Relaxed structures from a DFT study of Cl on Te's site at the coherent twin boundary on (111) in ZnTe (F-43m)

They can include metastable forms and reference structures, such as a clean host or a free molecule. Learned potentials proposed many of the starting structures, and made any amorphous part.

A guest at one site (ClTe119Zn120, charge +1), relaxed in r2SCAN:
240
Lattice="12.9704 -7.4884 0 0 14.9769 0 0 0 35.3345" pbc="T T T"
Te 6.497 -3.752 2.624
Te 0.01 -0.005 2.643
Te 4.334 -0.006 2.636
Te 8.66 -0.006 2.624
Te 2.171 3.738 2.643
Te 6.488 3.734 2.639
Te 10.816 3.739 2.626
Te 0.008 7.488 2.628
Te 4.332 7.485 2.626
Te 8.652 7.482 2.628
Te 2.171 11.235 2.639
Te 10.833 -3.758 2.653
Zn 6.501 -1.257 3.491
Zn 10.82 -1.253 3.5
Zn 2.173 -1.245 3.513
Zn 0.026 2.481 3.537
Zn 4.327 2.485 3.513
Zn 8.656 2.489 3.498
Zn 2.17 6.242 3.497
Zn 6.49 6.234 3.501
Zn 10.811 6.233 3.497
Zn 0.008 9.983 3.501
Zn 4.335 9.98 3.498
Zn 8.657 9.977 3.5
Te 6.505 -1.26 6.146
Te 8.654 -4.997 6.157
Te 10.816 -1.252 6.157
Te 0.038 2.474 6.225
Te 4.35 2.494 6.191
Te 8.663 2.49 6.153
Te 2.167 6.245 6.154
Te 6.492 6.234 6.158
Te 10.808 6.233 6.154
Te 0.009 9.982 6.158
Te 4.337 9.973 6.153
Te 2.177 13.707 6.191
Zn 4.359 -2.515 7.03
Zn 8.661 -2.504 7.044
Zn 2.219 1.215 7.006
Zn 6.52 1.227 7.031
Zn 10.821 1.245 7.045
Zn 0.008 4.998 7.018
Zn 4.325 5.006 7.037
Zn 8.648 4.982 7.043
Zn 12.959 4.984 7.037
Zn 2.171 8.741 7.043
Zn 6.495 8.727 7.045
Zn 10.808 8.727 7.018
Cl 2.386 1.119 9.627
Te 4.357 -2.492 9.69
Te 8.664 -2.506 9.705
Te 6.498 1.217 9.69
Te 10.815 1.272 9.704
Te 0.017 5.036 9.69
Te 4.29 4.954 9.696
Te 8.642 4.989 9.703
Te 2.162 8.743 9.703
Te 6.468 8.718 9.704
Te 10.78 8.7 9.689
Te 0.017 12.529 9.696
Zn 6.515 -1.265 10.616
Zn 10.8 -1.216 10.605
Zn 4.381 2.473 10.58
Zn 8.644 2.5 10.604
Zn 6.47 6.216 10.6
Zn 10.8 6.211 10.629
Zn 2.182 6.262 10.629
Zn 0.013 10.01 10.6
Zn 4.319 9.985 10.604
Zn 8.615 9.976 10.605
Zn 2.21 13.69 10.58
Zn 12.582 -4.768 10.748
Te 6.489 -1.25 13.248
Te 2.162 -1.208 13.204
Te 10.808 -1.242 13.243
Te 4.289 2.476 13.204
Te 8.636 2.493 13.24
Te 12.965 2.511 13.237
Te 6.47 6.238 13.237
Te 4.321 9.996 13.24
Te 8.641 9.982 13.243
Te 0.005 2.493 13.28
Te 10.789 6.233 13.254
Te 2.158 6.26 13.254
Zn 6.482 -3.744 14.14
Zn 4.332 -0.005 14.138
Zn 8.645 0.002 14.14
Zn 12.961 0.017 14.138
Zn 6.467 3.738 14.108
Zn 10.796 3.735 14.14
Zn 2.175 3.777 14.135
Zn 4.325 7.504 14.14
Zn 8.627 7.488 14.138
Zn 12.949 7.46 14.135
Zn 2.158 11.252 14.108
Zn 10.785 -3.731 14.15
Te 12.967 -7.487 16.768
Te 6.482 -3.743 16.776
Te 10.803 -3.741 16.78
Te 4.32 0.002 16.769
Te 8.644 0.002 16.776
Te 12.967 0.008 16.773
Te 2.159 3.746 16.768
Te 6.469 3.74 16.751
Te 10.801 3.744 16.775
Te 4.32 7.495 16.775
Te 8.638 7.487 16.773
Te 2.157 11.248 16.751
Zn 8.639 -2.492 17.668
Zn 12.968 -2.488 17.659
Zn 2.159 1.249 17.659
Zn 10.804 1.25 17.668
Zn 6.482 1.252 17.66
Zn 4.321 4.998 17.659
Zn 8.632 4.988 17.652
Zn 12.964 4.992 17.659
Zn 6.481 8.74 17.668
Zn 10.801 8.735 17.659
Zn 2.158 8.751 17.652
Zn 4.319 12.482 17.66
Te 4.32 -2.494 20.299
Te 8.645 -2.495 20.305
Te 12.969 -2.494 20.298
Te 2.159 1.25 20.298
Te 10.806 1.249 20.305
Te 6.481 1.25 20.299
Te 4.32 4.994 20.298
Te 8.639 4.991 20.294
Te 12.967 4.994 20.298
Te 2.159 8.744 20.294
Te 6.483 8.738 20.305
Te 10.806 8.737 20.298
Zn 8.645 -4.992 21.189
Zn 12.967 -4.991 21.185
Zn 2.158 -1.247 21.186
Zn 6.481 -1.246 21.187
Zn 10.807 -1.247 21.189
Zn 4.32 2.498 21.186
Zn 8.643 2.497 21.188
Zn 12.969 2.498 21.188
Zn 2.16 6.246 21.182
Zn 6.482 6.241 21.188
Zn 10.802 6.239 21.182
Zn 4.32 9.987 21.188
Te 8.647 -4.993 23.831
Te 2.161 -1.247 23.828
Te 6.484 -1.248 23.829
Te 10.809 -1.248 23.831
Te -0.001 2.496 23.828
Te 4.322 2.496 23.828
Te 8.646 2.496 23.829
Te 2.161 6.242 23.825
Te 6.484 6.24 23.829
Te 10.807 6.24 23.825
Te 0 9.986 23.829
Te 4.323 9.985 23.829
Zn 6.485 -3.744 24.718
Zn 10.809 -3.745 24.719
Zn 4.323 0 24.719
Zn 8.646 0 24.718
Zn 2.161 3.746 24.716
Zn 6.484 3.744 24.718
Zn 10.808 3.744 24.717
Zn 0 7.489 24.718
Zn 4.323 7.489 24.717
Zn 8.646 7.487 24.718
Zn 12.968 7.488 24.716
Zn 2.161 11.234 24.718
Te 6.488 -3.745 27.374
Te 10.811 -3.746 27.374
Te 0.001 -0.001 27.373
Te 4.326 -0.002 27.374
Te 8.649 -0.002 27.374
Te 2.163 3.744 27.373
Te 6.486 3.742 27.373
Te 10.81 3.744 27.373
Te 0.003 7.488 27.374
Te 4.325 7.487 27.373
Te 8.649 7.486 27.374
Te 2.164 11.232 27.373
Zn 8.65 -4.994 28.258
Zn 2.164 -1.248 28.258
Zn 6.488 -1.25 28.26
Zn 10.812 -1.25 28.258
Zn 0.003 2.495 28.258
Zn 4.325 2.495 28.258
Zn 8.649 2.495 28.257
Zn 2.164 6.239 28.26
Zn 6.487 6.238 28.257
Zn 10.811 6.239 28.26
Zn 0.002 9.985 28.257
Zn 4.326 9.984 28.257
Te 8.653 -4.996 30.906
Te 6.492 -1.252 30.909
Te 10.815 -1.251 30.906
Te 2.166 -1.25 30.906
Te 0.005 2.493 30.907
Te 4.327 2.493 30.906
Te 8.65 2.493 30.905
Te 2.166 6.239 30.908
Te 6.488 6.236 30.905
Te 10.812 6.238 30.908
Te 0.005 9.984 30.905
Te 4.328 9.983 30.905
Zn 10.814 -6.243 31.785
Zn 4.328 -2.498 31.782
Zn 8.655 -2.501 31.786
Zn 2.166 1.245 31.784
Zn 6.489 1.245 31.782
Zn 10.814 1.246 31.779
Zn 0.005 4.989 31.785
Zn 4.327 4.988 31.784
Zn 8.65 4.989 31.783
Zn 2.166 8.736 31.783
Zn 6.49 8.733 31.779
Zn 0.005 12.48 31.784
Te 10.817 -6.245 34.44
Te 4.331 -2.499 34.436
Te 8.662 -2.505 34.441
Te 2.168 1.244 34.438
Te 6.492 1.243 34.436
Te 10.816 1.245 34.431
Te 0.008 4.988 34.44
Te 4.328 4.987 34.438
Te 8.649 4.986 34.437
Te 2.168 8.737 34.437
Te 6.492 8.732 34.431
Te 0.007 12.48 34.438
Zn 10.824 -3.753 35.325
Zn 6.495 -3.749 35.304
Zn 0.008 -0.002 35.316
Zn 4.33 -0.004 35.311
Zn 8.656 -0.006 35.304
Zn 2.168 3.738 35.316
Zn 6.488 3.737 35.314
Zn 10.815 3.74 35.305
Zn 0.007 7.487 35.307
Zn 4.33 7.485 35.305
Zn 8.652 7.483 35.307
Zn 2.169 11.234 35.314

A guest at one site (ClTe119Zn120, charge +1), relaxed in r2SCAN:
240
Lattice="12.9704 -7.4884 0 0 14.9769 0 0 0 35.3345" pbc="T T T"
Te 6.488 -3.742 2.629
Te 10.809 -3.748 2.629
Te 4.324 -0.041 2.624
Te 8.661 -0.008 2.615
Te 10.809 3.741 2.629
Te 2.126 3.765 2.624
Te 6.521 3.765 2.624
Te 0.003 7.49 2.629
Te 4.324 7.504 2.615
Te 8.644 7.49 2.629
Te 12.957 7.481 2.615
Te 2.159 11.235 2.629
Zn 4.324 2.496 3.074
Zn 8.647 -4.992 3.518
Zn 12.949 -5.019 3.507
Zn 6.52 -1.253 3.507
Zn 10.82 -1.254 3.512
Zn 8.669 2.469 3.507
Zn 10.798 6.234 3.512
Zn 2.175 6.273 3.507
Zn 6.473 6.273 3.507
Zn 0 9.985 3.518
Zn 4.324 9.998 3.512
Zn 2.128 13.724 3.507
Te 8.647 -4.992 6.165
Te 2.195 -1.217 6.153
Te 6.452 -1.218 6.153
Te 10.8 -1.243 6.157
Te 0.043 2.51 6.153
Te 8.604 2.51 6.154
Te 2.171 6.197 6.153
Te 6.476 6.197 6.153
Te 10.818 6.246 6.157
Te 0 9.985 6.165
Te 4.324 9.974 6.157
Cl 4.324 2.496 6.39
Zn 10.828 -6.234 7.055
Zn 8.633 -2.483 7.055
Zn 12.954 -2.486 7.065
Zn 2.144 1.238 7.107
Zn 6.503 1.238 7.107
Zn 10.79 1.254 7.055
Zn 4.324 5.015 7.107
Zn 8.664 5.002 7.065
Zn 2.166 8.718 7.055
Zn 6.481 8.717 7.055
Zn 0.015 12.494 7.055
Zn 4.324 12.461 7.065
Te 10.813 -6.237 9.703
Te 8.642 -2.494 9.703
Te 12.964 -2.492 9.708
Te 2.176 1.257 9.724
Te 6.471 1.256 9.724
Te 10.804 1.251 9.703
Te 4.324 4.975 9.724
Te 8.654 4.996 9.708
Te 2.161 8.731 9.703
Te 6.486 8.731 9.703
Te 0.005 12.483 9.703
Te 4.324 12.473 9.708
Zn 8.647 -4.992 10.596
Zn 12.963 -4.984 10.604
Zn 6.482 -1.259 10.604
Zn 10.8 -1.243 10.602
Zn 4.324 2.496 10.642
Zn 8.654 2.505 10.604
Zn 2.151 6.243 10.604
Zn 6.496 6.243 10.604
Zn 10.817 6.245 10.602
Zn 0 9.985 10.596
Zn 4.323 9.975 10.602
Zn 2.165 13.718 10.604
Te 8.647 -4.992 13.233
Te 2.162 -1.247 13.238
Te 6.485 -1.247 13.238
Te 10.808 -1.247 13.237
Te 0.001 2.496 13.238
Te 8.646 2.496 13.238
Te 2.163 6.24 13.238
Te 6.484 6.24 13.238
Te 10.81 6.241 13.237
Te 0 9.985 13.233
Te 4.324 9.984 13.237
Te 4.324 2.496 13.263
Zn 6.486 -3.746 14.124
Zn 10.807 -3.744 14.124
Zn -0.001 0 14.128
Zn 4.324 -0.007 14.134
Zn 8.648 -0.001 14.128
Zn 2.155 3.748 14.134
Zn 6.492 3.748 14.134
Zn 10.81 3.744 14.124
Zn -0.001 7.49 14.124
Zn 4.324 7.49 14.128
Zn 8.648 7.49 14.124
Zn 2.161 11.231 14.124
Te 6.485 -3.744 16.764
Te 10.808 -3.744 16.764
Te 0 0 16.767
Te 4.324 -0.002 16.771
Te 8.647 0 16.767
Te 2.16 3.745 16.771
Te 6.487 3.745 16.771
Te 10.809 3.744 16.764
Te 0 7.489 16.764
Te 4.324 7.488 16.767
Te 8.647 7.489 16.764
Te 2.162 11.233 16.764
Zn 10.808 -6.24 17.651
Zn 8.647 -2.497 17.651
Zn 12.968 -2.495 17.653
Zn 2.161 1.248 17.654
Zn 6.486 1.248 17.654
Zn 10.809 1.249 17.651
Zn 4.323 4.993 17.654
Zn 8.649 4.994 17.653
Zn 2.161 8.737 17.651
Zn 6.486 8.737 17.651
Zn 0 12.48 17.651
Zn 4.323 12.478 17.653
Te 10.809 -6.24 20.294
Te 4.324 -2.497 20.295
Te 8.647 -2.496 20.294
Te 2.162 1.248 20.296
Te 6.485 1.248 20.296
Te 10.809 1.248 20.294
Te -0.001 4.993 20.295
Te 4.324 4.993 20.296
Te 8.648 4.993 20.295
Te 2.162 8.737 20.294
Te 6.485 8.737 20.294
Te 0 12.481 20.294
Zn 8.647 -4.992 21.176
Zn 2.162 -1.249 21.176
Zn 6.485 -1.249 21.176
Zn 10.808 -1.248 21.176
Zn -0.001 2.496 21.176
Zn 4.323 2.496 21.177
Zn 8.647 2.496 21.176
Zn 2.161 6.241 21.176
Zn 6.486 6.241 21.176
Zn 10.81 6.241 21.176
Zn 0 9.985 21.176
Zn 4.323 9.984 21.176
Te 8.647 -4.992 23.822
Te 2.162 -1.248 23.822
Te 6.485 -1.248 23.822
Te 10.808 -1.248 23.822
Te 0 2.496 23.822
Te 4.323 2.496 23.823
Te 8.647 2.496 23.822
Te 2.162 6.24 23.822
Te 6.485 6.24 23.822
Te 10.809 6.241 23.822
Te 0 9.985 23.822
Te 4.323 9.984 23.822
Zn 6.485 -3.744 24.706
Zn 10.809 -3.744 24.706
Zn 0 0 24.706
Zn 4.323 0 24.706
Zn 8.647 0 24.706
Zn 2.161 3.744 24.706
Zn 6.485 3.744 24.706
Zn 10.809 3.744 24.706
Zn 0 7.488 24.706
Zn 4.323 7.488 24.706
Zn 8.647 7.488 24.706
Zn 2.162 11.233 24.706
Te 6.485 -3.744 27.366
Te 10.809 -3.744 27.366
Te 0 0 27.366
Te 4.324 0 27.366
Te 8.647 0 27.366
Te 2.162 3.745 27.366
Te 6.486 3.745 27.366
Te 10.809 3.744 27.366
Te 0 7.488 27.366
Te 4.324 7.488 27.366
Te 8.647 7.488 27.366
Te 2.162 11.233 27.366
Zn 8.647 -4.992 28.244
Zn 2.162 -1.248 28.246
Zn 6.486 -1.248 28.246
Zn 10.809 -1.248 28.245
Zn 0 2.496 28.246
Zn 4.324 2.496 28.244
Zn 8.647 2.496 28.246
Zn 2.162 6.241 28.246
Zn 6.485 6.241 28.246
Zn 10.809 6.241 28.245
Zn 0 9.985 28.244
Zn 4.324 9.985 28.245
Te 8.647 -4.992 30.896
Te 2.161 -1.248 30.898
Te 6.486 -1.248 30.898
Te 10.808 -1.248 30.897
Te -0.001 2.496 30.898
Te 4.324 2.496 30.896
Te 8.648 2.496 30.898
Te 2.162 6.241 30.898
Te 6.485 6.241 30.898
Te 10.809 6.241 30.897
Te 0 9.985 30.896
Te 4.324 9.984 30.897
Zn 10.807 -6.24 31.77
Zn 4.324 -2.497 31.767
Zn 8.648 -2.497 31.77
Zn 2.162 1.248 31.767
Zn 6.485 1.248 31.767
Zn 10.811 1.248 31.77
Zn 0 4.993 31.767
Zn 4.324 4.992 31.767
Zn 8.648 4.993 31.767
Zn 2.161 8.738 31.77
Zn 6.486 8.738 31.77
Zn -0.001 12.479 31.77
Te 8.649 -2.499 34.427
Te 12.965 -2.493 34.426
Te 2.16 1.247 34.427
Te 6.487 1.247 34.427
Te 10.812 1.248 34.427
Te 4.324 4.994 34.427
Te 8.653 4.996 34.426
Te 12.968 4.99 34.427
Te 2.161 8.74 34.427
Te 6.487 8.74 34.427
Te 10.805 8.736 34.427
Te 4.324 12.475 34.426
Zn 6.489 -3.742 35.305
Zn 10.809 -3.748 35.305
Zn 4.324 -0.008 35.279
Zn 8.652 -0.003 35.292
Zn 2.155 3.749 35.279
Zn 6.493 3.749 35.279
Zn 10.809 3.741 35.305
Zn 0.003 7.491 35.305
Zn 4.324 7.495 35.292
Zn 8.644 7.491 35.305
Zn 12.965 7.486 35.292
Zn 2.159 11.235 35.305

A guest at one site (ClTe119Zn120, charge +1), relaxed in r2SCAN:
240
Lattice="12.9704 -7.4884 0 0 14.9769 0 0 0 35.3345" pbc="T T T"
Te 6.495 -3.735 2.626
Te 10.82 -3.737 2.626
Te 8.661 0.002 2.623
Te 6.517 3.765 2.643
Te 10.827 3.751 2.621
Te 0.011 7.496 2.626
Te 4.33 7.504 2.623
Te 8.66 7.504 2.621
Te 12.966 7.488 2.614
Te 2.171 11.242 2.626
Te 4.335 0.024 2.676
Te 2.186 3.745 2.676
Zn 8.656 -4.981 3.509
Zn 2.151 -1.238 3.478
Zn 6.507 -1.247 3.5
Zn 10.824 -1.243 3.505
Zn 0.002 2.485 3.478
Zn 4.372 2.527 3.471
Zn 8.679 2.493 3.489
Zn 10.806 6.241 3.506
Zn 2.171 6.263 3.5
Zn 6.496 6.273 3.489
Zn 0.012 9.99 3.509
Zn 4.334 9.999 3.505
Te 12.942 -4.962 6.139
Te 8.654 2.523 6.138
Cl 4.529 2.617 6.092
Te 2.177 6.198 6.15
Te 6.51 6.237 6.138
Te 2.172 13.693 6.139
Te 8.627 -4.974 6.159
Te 6.454 -1.211 6.15
Te 10.805 -1.247 6.155
Te 10.821 6.25 6.155
Te 0.004 9.961 6.158
Te 4.321 9.985 6.155
Zn 6.54 1.268 7.035
Zn 4.366 5.033 7.035
Zn 8.633 -2.471 7.056
Zn 12.962 -2.473 7.082
Zn 10.803 1.241 7.057
Zn 8.67 5.008 7.06
Zn 12.959 4.962 7.057
Zn 2.175 8.715 7.056
Zn 6.475 8.739 7.057
Zn 10.775 8.745 7.057
Zn 4.337 12.465 7.082
Zn 1.784 1.032 7.206
Te 8.635 -2.494 9.703
Te 12.958 -2.497 9.718
Te 10.796 1.245 9.704
Te 6.461 1.26 9.668
Te 4.32 4.968 9.668
Te 8.646 4.994 9.703
Te 12.962 4.984 9.705
Te 2.156 8.728 9.703
Te 6.475 8.73 9.704
Te 10.795 8.736 9.705
Te 4.315 12.474 9.718
Te 2.151 1.244 9.751
Zn 12.936 -4.986 10.621
Zn 6.476 -1.247 10.591
Zn 10.792 -1.245 10.607
Zn 4.338 2.506 10.61
Zn 8.638 2.499 10.589
Zn 12.962 2.486 10.602
Zn 2.157 6.235 10.591
Zn 6.482 6.234 10.589
Zn 10.806 6.241 10.605
Zn 4.316 9.971 10.607
Zn 8.632 9.985 10.602
Zn 2.149 13.699 10.621
Te 10.801 -1.251 13.241
Te 6.479 -1.242 13.228
Te 4.312 2.492 13.236
Te 8.634 2.491 13.226
Te 12.962 2.49 13.237
Te 2.162 6.235 13.228
Te 6.473 6.234 13.226
Te 10.8 6.237 13.239
Te 4.316 9.982 13.241
Te 8.636 9.983 13.237
Te 12.958 -4.996 13.25
Te 2.151 13.722 13.25
Zn 6.477 -3.741 14.123
Zn 10.794 -3.745 14.133
Zn 4.317 -0.008 14.128
Zn 8.641 0 14.128
Zn 12.968 -0.006 14.122
Zn 2.15 3.746 14.128
Zn 6.479 3.743 14.124
Zn 10.798 3.738 14.122
Zn 4.318 7.486 14.128
Zn 8.635 7.485 14.122
Zn 12.957 7.483 14.136
Zn 2.152 11.223 14.133
Te 6.479 -3.742 16.763
Te 10.801 -3.745 16.771
Te 4.318 0 16.766
Te 8.641 0 16.766
Te 12.968 -0.003 16.763
Te 2.157 3.743 16.766
Te 6.479 3.742 16.763
Te 10.801 3.741 16.762
Te 4.319 7.487 16.766
Te 8.639 7.486 16.762
Te 12.963 7.486 16.772
Te 2.155 11.23 16.771
Zn 8.64 -2.496 17.655
Zn 12.965 -2.498 17.654
Zn 2.156 1.247 17.654
Zn 6.48 1.248 17.654
Zn 10.806 1.246 17.651
Zn 4.319 4.991 17.654
Zn 8.641 4.991 17.651
Zn 12.962 4.988 17.654
Zn 2.157 8.733 17.655
Zn 6.48 8.738 17.651
Zn 10.799 8.734 17.654
Zn 4.318 12.48 17.654
Te 4.321 -2.495 20.296
Te 8.643 -2.495 20.297
Te 12.968 -2.496 20.296
Te 2.159 1.248 20.296
Te 6.482 1.249 20.296
Te 10.807 1.248 20.294
Te 4.321 4.992 20.296
Te 8.644 4.992 20.294
Te 12.966 4.992 20.297
Te 2.159 8.736 20.297
Te 6.482 8.738 20.294
Te 10.804 8.736 20.297
Zn 8.643 -4.991 21.18
Zn 12.967 -4.992 21.179
Zn 6.482 -1.247 21.181
Zn 10.806 -1.247 21.179
Zn 4.321 2.497 21.18
Zn 8.645 2.496 21.178
Zn 12.968 2.496 21.18
Zn 2.16 6.24 21.181
Zn 6.483 6.242 21.178
Zn 10.805 6.24 21.18
Zn 4.321 9.985 21.179
Zn 2.158 13.729 21.179
Te 8.647 -4.99 23.826
Te 2.161 -1.246 23.825
Te 6.485 -1.245 23.826
Te 10.809 -1.246 23.825
Te 0 2.498 23.825
Te 4.324 2.498 23.825
Te 8.647 2.498 23.825
Te 2.163 6.242 23.826
Te 6.485 6.243 23.825
Te 10.808 6.242 23.825
Te 0 9.986 23.826
Te 4.324 9.987 23.825
Zn 6.485 -3.741 24.711
Zn 10.809 -3.742 24.711
Zn 0 0.002 24.712
Zn 4.324 0.002 24.711
Zn 8.648 0.002 24.713
Zn 2.162 3.746 24.711
Zn 6.486 3.747 24.71
Zn 10.808 3.746 24.71
Zn 0.001 7.49 24.711
Zn 4.324 7.491 24.713
Zn 8.647 7.49 24.71
Zn 2.162 11.235 24.711
Te 6.488 -3.739 27.37
Te 10.813 -3.741 27.37
Te 0.003 0.004 27.372
Te 4.327 0.005 27.371
Te 8.652 0.003 27.373
Te 2.166 3.749 27.371
Te 6.489 3.748 27.37
Te 10.811 3.748 27.37
Te 0.004 7.492 27.37
Te 4.327 7.495 27.373
Te 8.649 7.492 27.37
Te 2.165 11.238 27.37
Zn 8.65 -4.988 28.249
Zn 0.003 9.989 28.249
Zn 2.166 -1.243 28.253
Zn 6.489 -1.243 28.253
Zn 10.815 -1.246 28.255
Zn 0.005 2.5 28.253
Zn 4.327 2.501 28.252
Zn 8.65 2.5 28.253
Zn 2.166 6.245 28.253
Zn 6.488 6.245 28.253
Zn 10.811 6.244 28.25
Zn 4.327 9.992 28.255
Te 8.652 -4.986 30.899
Te 2.168 -1.24 30.905
Te 6.492 -1.241 30.905
Te 10.821 -1.246 30.907
Te 0.008 2.502 30.905
Te 4.33 2.502 30.904
Te 8.652 2.501 30.905
Te 2.169 6.247 30.905
Te 6.49 6.246 30.905
Te 10.812 6.245 30.902
Te 0.006 9.99 30.899
Te 4.329 9.998 30.907
Zn 10.814 -6.235 31.77
Zn 4.33 -2.482 31.788
Zn 8.656 -2.491 31.774
Zn 2.17 1.255 31.779
Zn 6.491 1.254 31.779
Zn 10.816 1.252 31.774
Zn 0.013 4.995 31.788
Zn 4.329 4.998 31.779
Zn 8.65 4.997 31.779
Zn 2.169 8.745 31.774
Zn 6.49 8.745 31.774
Zn 0.005 12.486 31.77
Te 10.815 -6.233 34.425
Te 4.332 -2.473 34.449
Te 8.658 -2.491 34.43
Te 2.171 1.256 34.441
Te 6.494 1.255 34.439
Te 10.82 1.252 34.43
Te 0.022 4.992 34.449
Te 4.332 5.001 34.439
Te 8.652 4.998 34.437
Te 2.17 8.747 34.43
Te 6.493 8.748 34.43
Te 0.008 12.486 34.425
Zn 6.495 -3.733 35.304
Zn 10.82 -3.739 35.303
Zn 0.003 0.004 35.291
Zn 4.333 0.025 35.328
Zn 8.66 0.004 35.301
Zn 2.186 3.744 35.329
Zn 6.49 3.749 35.306
Zn 10.819 3.749 35.299
Zn 0.012 7.495 35.304
Zn 4.331 7.502 35.301
Zn 8.654 7.498 35.299
Zn 2.17 11.243 35.303
